Relaxed structures from a DFT study of the reaction Ru(chd)(CO)3 → Ru(chd)(CO)2* + CO (neutral ligand's displacement; chd = 1,3-cyclohexadiene) on hydroxylated α-Al2O3(0001), with 15.3 bridging OH per nm²

They can include metastable forms and reference structures, such as a clean host or a free molecule. Learned potentials proposed many of the starting structures, and made any amorphous part.

A slab (Al49C9H29O87Ru), relaxed in r2SCAN+rVV10 with the first 35 atoms held:
175
Lattice="12.5758 0 0 -6.2879 10.891 0 0 0 25" pbc="T T F"
Al 0.001 0 6
Al 8.085 1.556 6
Al 3.594 3.112 6
Al -0.897 4.668 6
Al 7.187 6.224 6
Al 2.696 7.78 6
Al -1.796 9.335 6
O 11.002 0.59 6.137
O 1.299 1.069 6.137
O 3.871 1.453 6.137
O 6.511 2.146 6.137
O 9.383 2.625 6.137
O -0.621 3.009 6.137
O 2.019 3.702 6.137
O 4.892 4.181 6.137
O 7.464 4.565 6.137
O -2.472 5.258 6.137
O 0.401 5.737 6.137
O 2.972 6.121 6.137
O 5.612 6.814 6.137
O -4.091 7.293 6.137
O -1.519 7.677 6.137
O 1.121 8.369 6.137
O 3.994 8.848 6.137
O 6.565 9.233 6.137
O -3.37 9.925 6.137
O -0.498 10.404 6.137
O 2.074 10.788 6.137
Al 5.39 1.038 7.002
Al 0.899 2.594 7.002
Al 8.984 4.149 7.002
Al 4.492 5.705 7.002
Al 0.001 7.261 7.002
Al -4.49 8.817 7.002
Al 3.594 10.373 7.002
Al 2.696 0.519 7.281
Al 10.78 2.075 7.28
Al 6.289 3.631 7.281
Al 1.797 5.187 7.28
Al -2.695 6.743 7.281
Al 5.39 8.298 7.281
Al 0.899 9.854 7.281
O 4.275 0.066 8.282
O 6.788 0.559 8.278
O 9.598 0.933 8.279
O -0.216 1.621 8.281
O 2.297 2.116 8.28
O 5.106 2.489 8.279
O 7.868 3.177 8.28
O 10.382 3.67 8.276
O 0.616 4.044 8.279
O 3.376 4.732 8.282
O 5.889 5.227 8.278
O 8.699 5.6 8.278
O -1.114 6.29 8.277
O 1.4 6.783 8.276
O 4.208 7.156 8.279
O 6.97 7.845 8.282
O -3.093 8.339 8.278
O -0.284 8.712 8.279
O 2.48 9.401 8.28
O 4.993 9.895 8.279
O -4.774 10.269 8.279
Al -0.897 4.668 9.145
Al 2.696 7.778 9.15
Al 8.086 1.554 9.151
Al 3.596 3.11 9.151
Al 7.187 6.222 9.153
Al -1.796 9.333 9.154
Al -6.286 10.889 9.151
Al 5.388 1.036 9.612
Al 0.896 2.595 9.61
Al 8.979 4.151 9.611
Al 4.489 5.706 9.612
Al -0.003 7.265 9.611
Al -4.493 8.817 9.613
Al 3.591 10.373 9.612
O 8.361 0.121 10.464
O 11.186 0.478 10.47
O 1.113 0.966 10.468
O 3.868 1.678 10.464
O 6.694 2.033 10.467
O 9.196 2.52 10.464
O -0.622 3.232 10.462
O 2.198 3.59 10.478
O 4.704 4.076 10.467
O 7.459 4.787 10.46
O -2.287 5.147 10.46
O 0.214 5.634 10.461
O 2.972 6.343 10.464
O 5.795 6.7 10.471
O 8.296 7.186 10.467
O -1.524 7.899 10.462
O 1.309 8.258 10.463
O 3.81 8.744 10.466
O 6.564 9.457 10.464
O -3.187 9.813 10.469
O -0.685 10.297 10.468
Al 2.698 0.517 11.386
Al 10.777 2.074 11.383
Al 6.292 3.629 11.386
Al 1.794 5.188 11.39
Al -2.696 6.742 11.388
Al 5.393 8.297 11.388
Al 0.899 9.851 11.39
Al 12.555 0.02 11.722
Al 8.062 1.572 11.723
Al 3.575 3.132 11.722
Al -0.923 4.689 11.708
Al 7.166 6.242 11.728
Al 2.676 7.803 11.718
Al -1.816 9.353 11.73
O 6.933 0.443 12.605
O 9.606 1.102 12.57
O -0.414 1.552 12.625
O 2.452 2.003 12.62
H 0.34 2.167 12.603
O 5.114 2.655 12.568
O 7.662 3.095 12.627
O -2.05 3.558 12.598
H 8.416 3.709 12.646
O 0.609 4.231 12.584
O 3.178 4.657 12.63
O 6.042 5.109 12.613
H 3.932 5.273 12.645
O 8.711 5.763 12.553
O -1.32 6.208 12.625
O 1.55 6.669 12.603
H -0.573 6.83 12.635
O 4.214 7.325 12.571
O 6.763 7.766 12.628
O -2.948 8.224 12.607
O -0.271 8.872 12.556
O 2.272 9.32 12.626
O 5.146 9.781 12.615
O -4.767 10.44 12.569
O -2.22 10.878 12.629
H 4.828 0.594 12.65
H 7.523 8.372 12.65
H 3.022 9.938 12.655
H 7.297 0.152 13.444
H 2.864 1.696 13.431
H -1.663 3.286 13.433
H 6.439 4.824 13.44
H 1.942 6.397 13.436
H -2.587 7.935 13.448
H 5.551 9.488 13.435
H 9.756 1.373 13.475
H 5.295 2.902 13.474
H 0.66 4.598 13.471
H 8.915 5.9 13.478
H 4.373 7.6 13.474
H -0.058 9.013 13.478
H -4.593 10.688 13.476
H 2.366 4.057 14.63
H 0.382 2.461 14.707
O -2.737 4.894 15.405
O 0.598 7.684 15.401
C 0.813 2.867 15.616
C 1.912 3.761 15.574
C -1.638 4.851 15.734
C 0.455 6.592 15.726
Ru 0.157 4.828 16.401
C 2.281 4.318 16.842
H 3.009 5.123 16.818
H -0.69 2.109 16.948
C 0.247 2.658 16.914
H 3.3 2.862 18.03
H 1.513 1.409 18.098
C 1.164 2.448 18.101
C 2.355 3.417 18.058
C -0.228 5.328 18.195
H 0.596 2.575 19.025
H 2.388 4.029 18.961
O -0.413 5.57 19.299
